Relaxed point defects in Cs2InCu3Te4 (Ibam)

Each is one defect in a periodic cell, named by the atoms that it adds and removes. Nearby atoms may have rearranged, and its site needn't be the most stable one. Unless it was free, the lattice is the bulk crystal's, which may come from another functional.

One Cs vacancy (Cs11Cu18In6Te24, charge -1), relaxed in r2SCAN+rVV10:
59
Lattice="0 12.2851 0 9.2818 6.1425 -7.8485 -9.2818 6.1425 -7.8485" pbc="T T T"
Te -1.572 10.558 -13.409
Te 1.566 13.866 -13.377
Te 1.468 19.877 -13.39
Te -1.465 16.73 -13.348
Cu 2.897 9.221 -11.783
Cu -3.245 9.265 -11.833
Cu -2.989 12.239 -11.779
In -0.091 12.285 -11.769
Cu 3.17 12.369 -11.782
Cu -3.271 15.346 -11.791
In -3.016 18.425 -11.766
In 3.18 18.41 -11.761
Cu 0.198 21.415 -11.753
Cu 2.916 15.253 -11.68
Cu 0.169 15.462 -11.716
Cu -0.102 18.417 -11.717
Te -4.579 10.736 -10.177
Te -1.649 13.977 -10.161
Te -1.501 20.146 -10.15
Te 4.741 20.123 -10.177
Te 1.625 10.776 -10.139
Te 4.631 13.985 -10.129
Te -4.715 16.921 -10.119
Te 1.506 16.929 -10.077
Cs 1.569 7.647 -7.855
Cs -4.733 7.709 -7.891
Cs 7.835 7.738 -7.893
Cs -4.806 13.646 -7.855
Cs 7.837 13.674 -7.865
Cs 1.508 13.783 -7.884
Cs -1.547 10.795 -7.835
Cs 4.705 10.766 -7.838
Cs -7.741 16.949 -7.814
Cs -1.617 16.921 -7.827
Cs 4.677 16.948 -7.822
Te 1.491 4.445 -5.587
Te 4.714 7.644 -5.559
Te -1.538 7.658 -5.592
Te 1.601 10.604 -5.562
Te -1.672 13.777 -5.583
Te 4.61 13.775 -5.612
Te -4.746 4.436 -5.528
Te -4.621 10.53 -5.493
Cu 0.124 6.195 -3.987
Cu -0.193 9.153 -3.969
Cu 3.279 9.316 -3.962
Cu 3.3 15.289 -3.99
Cu -0.195 15.413 -4.035
Cu -2.908 3.071 -3.922
In -3.182 6.115 -3.921
In 3.001 6.116 -3.916
Cu -2.895 9.33 -3.931
Cu -3.183 12.193 -3.917
In 0.097 12.322 -3.938
Cu 3.004 12.293 -3.921
Te 1.497 7.896 -2.378
Te 1.607 14.078 -2.372
Te -1.399 4.651 -2.334
Te -1.543 10.767 -2.269

One Cu vacancy (Cs12Cu17In6Te24, charge -1), loosely relaxed in r2SCAN+rVV10:
59
Lattice="0 12.2851 0 9.2818 6.1425 -7.8485 -9.2818 6.1425 -7.8485" pbc="T T T"
Te -1.566 10.602 -13.36
Te 1.557 13.914 -13.411
Te -1.582 16.773 -13.393
Te 1.45 19.906 -13.436
Cu -3.243 9.267 -11.814
Cu -2.912 12.324 -11.775
In 0.075 12.28 -11.766
Cu 2.888 15.386 -11.77
Cu 0.147 15.577 -11.828
In -3.092 18.436 -11.778
Cu -0.101 18.393 -11.776
In 3.17 18.443 -11.775
Cu 2.899 21.484 -11.778
Cu -3.257 15.267 -11.732
Cu 0.138 21.349 -11.748
Te -4.533 10.779 -10.151
Te -1.541 13.995 -10.184
Te 4.595 14.121 -10.22
Te -1.542 20.082 -10.162
Te 1.564 10.655 -10.125
Te -4.711 16.89 -10.108
Te 1.474 16.952 -10.1
Te 4.736 20.074 -10.146
Cs 7.764 7.67 -7.888
Cs -7.743 10.818 -7.881
Cs 4.631 10.819 -7.912
Cs -4.626 13.762 -7.901
Cs 1.558 13.752 -7.949
Cs 7.689 13.814 -7.891
Cs -4.657 7.611 -7.795
Cs 1.533 7.599 -7.813
Cs -1.526 10.757 -7.819
Cs -1.586 16.905 -7.804
Cs 4.657 16.943 -7.81
Cs -7.72 16.963 -7.745
Te 4.718 7.653 -5.56
Te -4.577 10.632 -5.562
Te -1.538 13.757 -5.574
Te 4.545 13.82 -5.587
Te -4.683 4.304 -5.488
Te 1.475 4.442 -5.534
Te -1.548 7.643 -5.538
Te 1.636 10.543 -5.533
Cu -0.185 3.147 -3.939
In -3.353 6.134 -3.927
In 3.02 6.135 -3.926
Cu 0.067 6.174 -3.923
Cu -0.189 9.108 -3.918
Cu 3.3 9.257 -3.934
Cu -2.897 9.401 -3.931
Cu -3.145 12.249 -3.928
In 0.162 12.288 -3.928
Cu 3.035 12.256 -3.924
Cu -2.881 15.197 -3.919
Cu 3.294 15.353 -3.922
Te -1.521 4.649 -2.321
Te 1.499 7.852 -2.317
Te -1.515 10.797 -2.276
Te 1.65 14.022 -2.326

One In vacancy (Cs12Cu18In5Te24, charge -3), loosely relaxed in r2SCAN+rVV10:
59
Lattice="0 12.2851 0 9.2818 6.1425 -7.8485 -9.2818 6.1425 -7.8485" pbc="T T T"
Te 1.593 13.782 -13.412
Te -1.57 10.594 -13.288
Te -1.538 16.739 -13.334
Te 1.514 19.934 -13.344
Cu -3.333 21.551 -11.943
Cu 0.194 9.324 -11.774
Cu -2.854 12.281 -11.773
Cu 2.98 12.338 -11.753
Cu 2.92 15.244 -11.827
Cu 0.187 15.253 -11.773
In -3.091 18.435 -11.775
Cu -0.087 18.399 -11.778
In 3.283 18.431 -11.778
Cu 2.931 9.244 -11.681
Cu -3.334 15.31 -11.613
Te -1.571 13.977 -10.264
Te -4.632 10.699 -10.184
Te 1.622 10.798 -10.157
Te 4.644 14.079 -10.207
Te 1.536 16.912 -10.206
Te -1.515 20.107 -10.217
Te -4.816 17.005 -10.08
Te 4.867 20.027 -10.113
Cs -1.477 10.854 -8.073
Cs 1.487 13.784 -8.064
Cs 1.589 7.662 -8.004
Cs -4.582 13.787 -7.998
Cs -1.58 16.905 -7.974
Cs 4.623 10.777 -7.931
Cs -4.663 7.646 -7.772
Cs -7.702 10.773 -7.715
Cs 7.703 13.808 -7.719
Cs 4.7 16.934 -7.694
Cs 7.789 7.572 -7.642
Cs -7.79 16.918 -7.628
Te 1.459 4.476 -5.573
Te -1.498 7.636 -5.596
Te -4.434 10.674 -5.593
Te 4.448 13.709 -5.611
Te -1.544 13.84 -5.603
Te -4.67 4.352 -5.485
Te 4.637 7.732 -5.516
Te 1.535 10.544 -5.547
Cu -2.86 9.339 -3.952
Cu 3.208 15.263 -3.967
Cu -0.179 3.194 -3.935
In -3.221 6.137 -3.929
In 3.013 6.139 -3.925
Cu 0.082 6.169 -3.92
Cu -0.174 9.063 -3.914
Cu 3.221 9.344 -3.895
Cu -3.045 12.248 -3.922
In 0.06 12.287 -3.931
Cu 2.902 12.262 -3.927
Cu -2.874 15.277 -3.903
Te -1.479 4.656 -2.258
Te 1.489 7.822 -2.278
Te 1.546 14.021 -2.315
Te -1.51 10.723 -2.24

One In vacancy (Cs12Cu18In5Te24, charge -2, atomic moments summing to 0.8 μB), loosely relaxed in r2SCAN+rVV10:
59
Lattice="0 12.2851 0 9.2818 6.1425 -7.8485 -9.2818 6.1425 -7.8485" pbc="T T T"
Te 1.562 13.762 -13.383
Te -1.534 16.72 -13.333
Te 1.503 19.951 -13.342
Te -1.55 10.629 -13.25
Cu -3.328 21.571 -11.935
Cu 0.195 9.324 -11.773
Cu -2.889 12.296 -11.764
Cu 3.002 12.356 -11.753
Cu 2.933 15.222 -11.831
Cu 0.176 15.257 -11.786
In -3.074 18.438 -11.779
Cu -0.087 18.398 -11.776
In 3.257 18.431 -11.777
Cu 2.952 9.26 -11.665
Cu -3.32 15.277 -11.616
Te -1.531 13.943 -10.288
Te -4.626 10.722 -10.185
Te 1.59 10.832 -10.197
Te 4.643 14.058 -10.208
Te 1.53 16.89 -10.206
Te -1.509 20.123 -10.219
Te -4.781 16.974 -10.1
Te 4.837 20.05 -10.131
Cs 1.584 7.663 -8.001
Cs -1.488 10.844 -8.036
Cs -4.593 13.789 -7.978
Cs 1.498 13.785 -8.031
Cs -1.574 16.904 -7.965
Cs 4.624 10.783 -7.928
Cs -4.661 7.642 -7.779
Cs 7.787 7.576 -7.68
Cs -7.703 10.765 -7.717
Cs 7.704 13.81 -7.725
Cs -7.787 16.919 -7.658
Cs 4.69 16.925 -7.712
Te 1.452 4.471 -5.573
Te -1.494 7.652 -5.597
Te -4.461 10.658 -5.577
Te 4.463 13.732 -5.598
Te -1.562 13.832 -5.601
Te -4.682 4.383 -5.483
Te 4.648 7.701 -5.506
Te 1.548 10.548 -5.547
Cu -2.858 9.348 -3.956
Cu 3.201 15.277 -3.964
Cu -0.175 3.175 -3.945
In -3.185 6.134 -3.927
In 2.987 6.136 -3.922
Cu 0.07 6.171 -3.92
Cu -0.166 9.071 -3.91
Cu 3.214 9.338 -3.901
Cu -3.048 12.247 -3.924
In 0.06 12.287 -3.933
Cu 2.914 12.252 -3.93
Cu -2.881 15.278 -3.905
Te -1.468 4.637 -2.258
Te 1.482 7.828 -2.276
Te 1.569 14.006 -2.321
Te -1.523 10.735 -2.244

One interstitial Cs atom (Cs13Cu18In6Te24, charge +1), loosely relaxed in r2SCAN+rVV10:
61
Lattice="0 12.2851 0 9.2818 6.1425 -7.8485 -9.2818 6.1425 -7.8485" pbc="T T T"
Cs 1.321 22.783 -13.974
Te -1.475 16.72 -13.389
Te -2.009 10.853 -13.16
Te 1.54 13.913 -13.165
Te 1.633 19.528 -13.164
In -2.923 18.558 -11.916
Cu -3.191 15.196 -11.818
Cu 3.288 12.458 -11.664
Cu -3.26 9.144 -11.631
In -0.273 12.362 -11.556
Cu -3.307 12.589 -11.588
Cu 3.083 15.322 -11.622
Cu 0.026 15.552 -11.614
Cu -0.086 18.231 -11.556
Cu 3.17 21.319 -11.563
In 3.371 18.147 -11.503
Cu 0.663 20.801 -11.172
Te -4.499 16.968 -10.287
Te 1.641 10.743 -10.184
Te -1.511 20.115 -10.065
Te -4.613 10.739 -10.045
Te 4.658 14.011 -10.007
Te -1.705 14.086 -9.981
Te 4.773 20.047 -9.988
Te 1.5 16.801 -9.92
Cs -4.828 13.834 -7.895
Cs -4.753 7.57 -7.814
Cs 7.847 7.594 -7.803
Cs 1.56 7.699 -7.755
Cs -7.698 10.708 -7.821
Cs -1.504 10.797 -7.788
Cs 4.647 10.824 -7.803
Cs 1.516 13.683 -7.842
Cs 7.847 13.884 -7.806
Cs -1.595 17.026 -7.825
Cs 4.605 16.992 -7.791
Te 4.661 13.913 -5.697
Te -1.759 13.98 -5.724
Te 1.512 16.7 -5.66
Te -1.478 7.618 -5.613
Te 4.607 7.772 -5.629
Te -4.502 10.53 -5.539
Te -4.633 4.464 -5.36
Te 1.572 10.705 -5.382
Cu -0.266 3.289 -4.09
Cu -0.022 5.915 -4.067
In -0.134 12.491 -4.072
In 3.086 6.03 -4.022
Cu -2.946 9.083 -3.972
Cu -0.251 9.154 -3.959
Cu 3.309 9.266 -3.952
Cu -3.165 12.465 -4.024
Cu 3.162 12.56 -4.04
Cu 3.359 15.315 -3.968
In -3.093 6.201 -3.815
Cu -2.941 15.185 -3.77
Te 1.426 7.638 -2.47
Te 1.534 14.171 -2.518
Te -1.75 10.817 -2.428
Te -1.505 4.575 -2.223
Cs 1.581 10.911 -1.43

One interstitial Cu atom (Cs12Cu19In6Te24, charge +1), relaxed in r2SCAN+rVV10:
61
Lattice="0 12.2851 0 9.2818 6.1425 -7.8485 -9.2818 6.1425 -7.8485" pbc="T T T"
Te 1.519 19.991 -13.478
Te -1.646 10.587 -13.399
Te 1.599 13.61 -13.412
Te -1.413 16.683 -13.376
Cu 2.018 10.986 -12.63
Cu -0.079 18.522 -11.851
Cu 0.208 21.523 -11.871
Cu -3.316 9.255 -11.824
Cu -3.059 12.328 -11.773
Cu 0.16 15.181 -11.787
Cu 2.882 15.186 -11.76
Cu -3.238 15.298 -11.797
In -2.951 18.434 -11.808
In 3.144 18.387 -11.791
In -0.228 12.234 -11.651
Cu 3.019 21.309 -11.651
Cu 3.328 12.656 -11.571
Te -4.573 10.775 -10.155
Te -4.645 16.925 -10.177
Te 1.42 16.866 -10.216
Te -1.442 20.198 -10.234
Te -1.652 14.009 -10.115
Te 4.703 14.141 -10.095
Te 4.713 20.029 -10.127
Te 1.63 10.755 -10.041
Cs -7.761 16.928 -8.136
Cs -4.611 7.634 -7.945
Cs 1.549 7.562 -7.864
Cs 7.763 7.631 -7.878
Cs -7.721 10.779 -7.879
Cs -4.705 13.782 -7.902
Cs 1.521 13.792 -7.859
Cs -1.577 10.787 -7.782
Cs 4.703 10.776 -7.82
Cs 7.751 13.764 -7.829
Cs -1.577 16.972 -7.824
Cs 4.573 16.956 -7.765
Te -1.508 7.658 -5.583
Te 4.688 7.678 -5.573
Te -4.675 10.528 -5.584
Te 1.583 10.579 -5.558
Te -1.688 13.809 -5.574
Te 4.57 13.761 -5.568
Te 1.453 4.412 -5.546
Te -4.729 4.456 -5.49
Cu -0.232 3.135 -3.959
Cu 0.054 6.115 -3.951
In 3.005 6.114 -3.961
Cu -0.179 9.177 -3.951
Cu 3.269 9.321 -3.958
Cu -2.89 9.372 -4.044
Cu -3.226 12.182 -3.986
In 0.06 12.323 -3.974
In -3.163 6.197 -3.886
Cu 2.98 12.25 -3.947
Cu -2.972 15.255 -3.86
Cu 3.268 15.314 -3.945
Te 1.471 7.814 -2.381
Te 1.599 14.022 -2.37
Te -1.523 4.611 -2.287
Te -1.616 10.788 -2.329

One interstitial In atom (Cs12Cu18In7Te24, charge +1), relaxed in r2SCAN+rVV10:
61
Lattice="0 12.2851 0 9.2818 6.1425 -7.8485 -9.2818 6.1425 -7.8485" pbc="T T T"
In 1.614 10.545 -13.465
Te -1.472 16.687 -13.376
Te 1.547 13.882 -13.288
Te -1.696 10.622 -13.177
Te 1.471 19.688 -13.202
In -2.96 18.482 -11.857
Cu -3.244 15.178 -11.811
Cu -3.28 9.131 -11.664
Cu -3.139 12.48 -11.666
Cu 3.24 12.474 -11.709
Cu 2.978 15.321 -11.696
In -0.236 12.448 -11.608
Cu 0.113 15.535 -11.648
Cu -0.129 18.208 -11.566
In 3.272 18.254 -11.604
Cu 2.999 21.339 -11.57
Cu 0.226 21.284 -11.544
Te -4.609 16.92 -10.272
Te 1.628 10.824 -10.162
Te -4.566 10.769 -10.102
Te 4.649 14.037 -10.097
Te -1.504 20.074 -10.061
Te 4.736 20.095 -10.063
Te -1.705 14.092 -10.002
Te 1.531 16.831 -9.958
Cs -7.774 17.044 -8.902
Cs 1.572 7.69 -7.864
Cs -7.693 10.771 -7.852
Cs 7.838 7.538 -7.832
Cs -4.723 7.562 -7.837
Cs -1.536 10.794 -7.807
Cs 4.685 10.822 -7.813
Cs 1.541 13.716 -7.825
Cs -4.839 13.85 -7.84
Cs 7.835 13.903 -7.843
Cs 4.705 16.943 -7.79
Cs -1.606 16.987 -7.817
Te 1.513 4.445 -5.659
Te -1.67 13.921 -5.665
Te -1.476 7.608 -5.627
Te 4.677 7.678 -5.636
Te -4.571 10.565 -5.564
Te 4.628 13.843 -5.629
Te 1.592 10.603 -5.518
Te -4.614 4.437 -5.376
In 0.02 12.413 -4.066
Cu -0.213 3.319 -4.048
Cu 0.034 5.98 -4.018
In 3.063 6.064 -4.005
Cu -2.933 9.146 -4.037
Cu -0.233 9.155 -3.993
Cu 3.271 9.226 -3.987
Cu -3.21 12.436 -4.042
Cu 3.033 12.361 -4.038
Cu 3.324 15.404 -4.021
In -3.07 6.19 -3.82
Cu -2.876 15.201 -3.794
Te 1.447 7.72 -2.461
Te -1.719 10.832 -2.48
Te 1.596 14.145 -2.506
Te -1.471 4.589 -2.207

Te in place of one Cs atom (Cs11Cu18In6Te25, charge +1), relaxed in r2SCAN+rVV10:
60
Lattice="0 12.2851 0 9.2818 6.1425 -7.8485 -9.2818 6.1425 -7.8485" pbc="T T T"
Te -1.322 16.801 -13.381
Te 1.519 19.921 -13.441
Te -1.55 10.571 -13.314
Te 1.662 13.868 -13.307
Cu -3.263 9.272 -11.789
Cu -2.977 12.24 -11.77
Cu -3.054 15.45 -11.836
In 3.114 18.316 -11.823
In -2.959 18.37 -11.756
Cu 2.933 21.52 -11.827
In -0.043 12.306 -11.707
Cu 3.123 12.252 -11.723
Cu 0.105 15.322 -11.699
Cu -0.026 18.555 -11.731
Cu 0.212 21.314 -11.724
Cu 2.918 15.377 -11.636
Te -4.625 10.788 -10.22
Te 4.648 20.085 -10.191
Te 1.615 10.703 -10.115
Te -1.681 13.967 -10.128
Te 4.567 13.991 -10.079
Te 1.407 16.918 -10.081
Te -1.525 20.147 -10.137
Te -4.692 16.95 -10.048
Cs -4.672 7.734 -7.879
Cs 1.522 13.731 -7.891
Cs 7.713 13.823 -7.859
Cs 1.574 7.626 -7.829
Cs -1.537 10.678 -7.82
Cs 4.643 10.789 -7.777
Cs -4.743 13.61 -7.812
Cs -1.603 16.937 -7.762
Cs 4.634 16.945 -7.773
Cs 7.895 7.689 -7.703
Cs -7.788 17.079 -7.699
Te -1.602 13.659 -5.66
Te -4.741 4.447 -5.575
Te 4.811 7.718 -5.564
Te 4.644 13.769 -5.561
Te 1.523 4.341 -5.544
Te -4.524 10.475 -5.461
Te 1.591 10.594 -5.452
Te -1.311 7.541 -5.296
Cu 3.643 9.668 -4.236
Cu -3.204 14.997 -4.199
Cu -0.262 15.278 -4.091
In 2.98 6.213 -3.993
Cu -3.265 12.288 -3.976
Cu -0.132 5.541 -3.905
In -3.287 6.156 -3.902
Cu 3.073 12.382 -3.869
Cu 3.315 15.185 -3.911
Cu -2.881 9.242 -3.806
Cu -0.217 9.328 -3.771
In 0.088 12.318 -3.819
Te -1.87 4.185 -2.416
Te 1.705 8.2 -2.373
Te 1.587 1.827 -2.306
Te -1.665 10.877 -2.193
Te 0.95 5.595 -1.507

Te in place of one Cs atom (Cs11Cu18In6Te25, charge -1), relaxed in r2SCAN+rVV10:
60
Lattice="0 12.2851 0 9.2818 6.1425 -7.8485 -9.2818 6.1425 -7.8485" pbc="T T T"
Te 1.587 14.211 -13.707
Te -1.452 10.639 -13.367
Te 1.474 19.921 -13.356
Te -1.518 16.705 -13.312
In -0.034 12.522 -11.855
Cu -3.184 9.372 -11.803
Cu -3.002 12.11 -11.759
Cu 0.082 15.283 -11.765
Cu -0.105 18.39 -11.769
In 3.182 18.352 -11.831
Cu 2.875 9.225 -11.736
Cu 3.157 12.419 -11.665
Cu 2.928 15.086 -11.747
Cu -3.356 15.444 -11.72
In -3.056 18.378 -11.7
Cu 0.209 21.419 -11.705
Te -4.615 10.735 -10.167
Te 1.566 10.889 -10.191
Te -1.741 13.983 -10.171
Te 1.491 16.829 -10.166
Te -1.493 20.128 -10.15
Te 4.701 20.128 -10.23
Te 4.626 13.987 -10.137
Te -4.856 16.956 -10.09
Cs 1.591 7.598 -7.952
Cs -4.694 7.774 -7.964
Cs 7.795 7.782 -7.989
Cs -1.548 10.822 -7.87
Cs 4.698 10.777 -7.852
Cs -4.852 13.598 -7.776
Cs 7.907 13.628 -7.804
Cs 1.514 13.798 -7.794
Cs -1.664 16.915 -7.813
Cs -7.771 16.984 -7.82
Cs 4.698 16.965 -7.837
Te -7.762 10.307 -7.619
Te 1.461 4.474 -5.578
Te -1.515 7.692 -5.614
Te 1.62 10.53 -5.64
Te 4.693 13.845 -5.58
Te -4.871 4.567 -5.516
Te 4.752 7.651 -5.53
Te -4.5 10.507 -5.452
Te -1.703 13.792 -5.534
Cu -0.231 3.131 -3.997
Cu 0.127 6.277 -3.981
Cu 3.249 9.296 -3.973
In 0.131 12.248 -3.994
Cu 2.957 12.389 -3.974
Cu 3.256 15.235 -3.955
Cu -2.917 3.163 -3.883
In -3.146 6.125 -3.947
In 3.005 6.134 -3.936
Cu -0.11 9.075 -3.947
Cu -2.813 9.337 -3.891
Cu -3.097 12.096 -3.87
Te 1.536 14.046 -2.401
Te -1.395 4.701 -2.314
Te 1.532 7.861 -2.322
Te -1.463 10.723 -2.223

Te in place of one Cs atom (Cs11Cu18In6Te25, charge -3), loosely relaxed in r2SCAN+rVV10:
60
Lattice="0 12.2851 0 9.2818 6.1425 -7.8485 -9.2818 6.1425 -7.8485" pbc="T T T"
Te -1.572 10.534 -13.445
Te 1.444 13.924 -13.389
Te -1.554 16.766 -13.337
Te 1.385 19.915 -13.319
Cu -2.86 12.389 -11.887
In -0.032 12.221 -11.756
Cu -3.285 15.255 -11.834
Cu -3.069 21.342 -11.801
Cu 0.128 9.238 -11.713
Cu 2.845 9.214 -11.728
Cu 2.968 12.415 -11.736
Cu 2.901 15.114 -11.65
Cu 0.123 15.56 -11.728
Cu -0.031 18.245 -11.709
In -3.061 18.43 -11.714
In 3.134 18.458 -11.714
Te -4.307 10.794 -10.273
Te -1.589 14.007 -10.176
Te 4.774 20.146 -10.204
Te -4.788 16.888 -10.145
Te -1.441 20.055 -10.093
Te 1.583 10.716 -10.01
Te 4.511 13.877 -10.029
Te 1.535 16.857 -10.031
Te -7.704 10.618 -7.996
Cs 1.594 7.543 -7.919
Cs 7.828 7.836 -7.906
Cs 7.946 13.63 -7.941
Cs 4.733 16.922 -7.916
Cs -7.782 17.044 -7.87
Cs -4.821 7.822 -7.843
Cs 4.695 10.73 -7.809
Cs -1.583 10.827 -7.77
Cs -4.924 13.508 -7.808
Cs 1.439 13.78 -7.766
Cs -1.734 16.873 -7.766
Te 1.538 10.454 -5.811
Te -4.924 4.469 -5.553
Te 1.337 4.571 -5.619
Te 4.67 7.563 -5.576
Te -1.668 7.711 -5.609
Te 4.52 13.791 -5.58
Te -1.684 13.736 -5.503
Te -4.688 10.515 -5.372
Cu 3.119 11.958 -4.252
Cu -0.112 9.164 -4.08
Cu 3.281 9.373 -4.142
Cu -2.716 9.582 -4.073
Cu -2.946 3.203 -4.002
Cu 0.035 6.417 -3.987
Cu -0.237 15.427 -4.042
In 2.969 5.972 -3.853
In -3.319 6.125 -3.944
Cu -3.06 12.115 -3.885
In 0.507 12.467 -3.837
Cu 3.613 14.995 -3.525
Te 1.592 7.983 -2.485
Te -1.468 4.748 -2.4
Te -1.39 10.781 -2.275
Te 1.537 2.343 -2.101

Te in place of one Cs atom (Cs11Cu18In6Te25, charge -2, atomic moments summing to 0.6 μB), relaxed in r2SCAN+rVV10:
60
Lattice="0 12.2851 0 9.2818 6.1425 -7.8485 -9.2818 6.1425 -7.8485" pbc="T T T"
Te 1.512 14.149 -13.651
Te -1.422 10.589 -13.413
Te -1.497 16.768 -13.331
Te 1.479 19.942 -13.306
Cu -3.178 9.364 -11.895
In 0.096 12.428 -11.861
Cu -2.888 12.087 -11.784
Cu -3.307 15.455 -11.773
In 3.181 18.358 -11.797
Cu 2.882 9.258 -11.681
Cu 2.985 12.408 -11.741
Cu 2.901 15.083 -11.747
Cu 0.093 15.375 -11.747
In -3.064 18.405 -11.724
Cu -0.086 18.426 -11.709
Cu 0.193 9.146 -11.65
Te -4.545 10.729 -10.21
Te -1.672 13.947 -10.216
Te 4.732 20.109 -10.21
Te 1.579 10.796 -10.051
Te 4.581 13.941 -10.146
Te 1.503 16.842 -10.12
Te -4.845 16.948 -10.116
Te -1.527 20.12 -10.121
Cs 7.797 7.81 -7.955
Cs 1.588 7.565 -7.924
Cs -4.748 7.783 -7.938
Te -7.75 10.485 -7.811
Cs -1.569 10.816 -7.842
Cs 4.708 10.752 -7.839
Cs -4.888 13.547 -7.801
Cs 7.938 13.629 -7.825
Cs 1.482 13.783 -7.803
Cs -1.69 16.871 -7.82
Cs 4.721 16.931 -7.836
Cs -7.76 17.023 -7.839
Te 1.599 10.501 -5.67
Te 1.452 4.469 -5.567
Te -1.544 7.681 -5.61
Te 4.634 13.828 -5.604
Te -4.891 4.515 -5.524
Te 4.766 7.615 -5.528
Te -1.689 13.76 -5.509
Te -4.546 10.496 -5.445
Cu -0.245 3.13 -3.986
In -3.201 6.103 -3.961
Cu 0.117 6.301 -3.978
Cu -0.132 9.13 -3.979
Cu 3.276 9.305 -4.027
In 0.22 12.272 -3.958
Cu -2.914 3.171 -3.899
In 3.007 6.119 -3.912
Cu -2.828 9.352 -3.893
Cu -3.112 12.079 -3.865
Cu 2.978 12.436 -3.921
Cu 3.275 15.229 -3.926
Te 1.538 7.906 -2.368
Te 1.531 1.863 -2.326
Te -1.409 4.718 -2.322
Te -1.458 10.737 -2.232

Te in place of one Cu atom (Cs12Cu17In6Te25, charge +1), loosely relaxed in r2SCAN+rVV10:
60
Lattice="0 12.2851 0 9.2818 6.1425 -7.8485 -9.2818 6.1425 -7.8485" pbc="T T T"
Te -1.552 10.555 -13.372
Te 1.519 19.993 -13.403
Te 2.018 13.371 -13.254
Te -1.848 17.093 -13.338
Te 0.691 15.862 -12.483
Cu -3.443 9.468 -12.027
Cu 3.38 15.257 -11.859
Cu -3.259 12.048 -11.78
Cu -3.332 15.48 -11.781
Cu -0.066 18.575 -11.769
In 3.386 18.653 -11.841
Cu 2.995 9.275 -11.706
In -0.071 12.215 -11.669
Cu 0.144 21.39 -11.722
In -3.34 18.708 -11.565
Cu 3.422 11.827 -11.465
Te -1.844 13.829 -10.285
Te -4.751 10.586 -10.145
Te 4.584 13.84 -10.07
Te -4.792 16.88 -10.052
Te 1.716 17.097 -10.143
Te -1.463 20.092 -10.098
Te 4.806 7.899 -10.045
Te 1.564 10.614 -10.018
Cs -7.702 10.868 -7.95
Cs 1.426 13.796 -7.962
Cs -1.577 16.874 -7.954
Cs -4.58 7.611 -7.851
Cs -1.571 10.822 -7.886
Cs -4.673 13.716 -7.929
Cs 7.713 13.815 -7.916
Cs -7.824 16.844 -7.893
Cs 4.583 10.806 -7.8
Cs 4.663 16.953 -7.778
Cs 1.557 7.66 -7.741
Cs 7.835 7.668 -7.701
Te 1.377 4.534 -5.591
Te -1.556 7.719 -5.601
Te 4.715 7.683 -5.561
Te -1.524 13.837 -5.597
Te 4.386 13.914 -5.581
Te -4.58 4.306 -5.485
Te 1.595 10.609 -5.534
Te -4.492 10.686 -5.54
In 3.023 6.123 -3.972
Cu 0.022 6.268 -3.967
Cu 3.261 9.309 -3.979
Cu 2.827 15.288 -3.969
Cu -0.024 3.093 -3.89
In -3.083 6.093 -3.927
Cu -3.084 9.14 -3.891
Cu -0.207 9.124 -3.9
In 0 12.208 -3.913
Cu 2.984 12.277 -3.883
Cu -3.022 12.465 -3.884
Cu -2.764 15.178 -3.811
Te 1.513 7.851 -2.375
Te -1.412 4.616 -2.276
Te -1.706 10.706 -2.293
Te 1.518 13.863 -2.243

Te in place of one In atom (Cs12Cu18In5Te25, charge +1), loosely relaxed in r2SCAN+rVV10:
60
Lattice="0 12.2851 0 9.2818 6.1425 -7.8485 -9.2818 6.1425 -7.8485" pbc="T T T"
Te 1.77 13.961 -13.439
Te -1.43 16.74 -13.405
Te 1.436 19.964 -13.421
Te -1.751 22.704 -13.317
Cu -3.333 15.475 -11.899
Cu 0.178 9.294 -11.771
Cu -2.879 12.298 -11.773
Te -0.059 12.289 -11.768
Cu 3.03 12.292 -11.771
Cu 0.186 15.31 -11.774
In -2.978 18.429 -11.774
Cu -0.075 18.404 -11.777
In 3.132 18.431 -11.771
Cu 2.989 21.446 -11.831
Cu 2.994 15.409 -11.712
Cu -3.33 21.374 -11.644
Te 4.564 13.964 -10.164
Te -1.745 14.159 -10.223
Te 4.728 20.09 -10.174
Te 1.78 10.614 -10.099
Te -4.539 10.8 -10.129
Te -4.708 16.927 -10.146
Te 1.452 16.894 -10.112
Te -1.415 20.106 -10.144
Cs -4.561 7.658 -7.932
Cs -7.704 10.846 -7.91
Cs -1.5 10.797 -7.867
Cs 1.504 13.744 -7.889
Cs 7.714 13.759 -7.925
Cs 4.602 16.922 -7.855
Cs 1.578 7.576 -7.791
Cs 7.786 7.626 -7.837
Cs 4.721 10.769 -7.77
Cs -4.686 13.79 -7.834
Cs -7.776 16.962 -7.796
Cs -1.569 16.956 -7.764
Te 4.733 7.626 -5.565
Te -1.525 7.683 -5.55
Te 1.588 10.567 -5.551
Te -1.596 13.793 -5.576
Te 1.482 4.414 -5.506
Te -4.729 4.461 -5.533
Te -4.575 10.621 -5.531
Te 4.556 13.782 -5.541
Cu 3.264 9.297 -3.97
Cu -0.193 3.12 -3.93
In -3.193 6.138 -3.922
In 3.014 6.136 -3.924
Cu 0.079 6.17 -3.919
Cu -0.197 9.13 -3.896
Cu -2.945 9.329 -3.914
Cu 2.959 12.247 -3.932
Cu -3.137 12.26 -3.928
In 0.084 12.285 -3.929
Cu -2.936 15.27 -3.937
Cu 3.253 15.3 -3.886
Te -1.506 4.61 -2.295
Te 1.51 7.875 -2.336
Te -1.581 10.773 -2.268
Te 1.615 13.981 -2.307
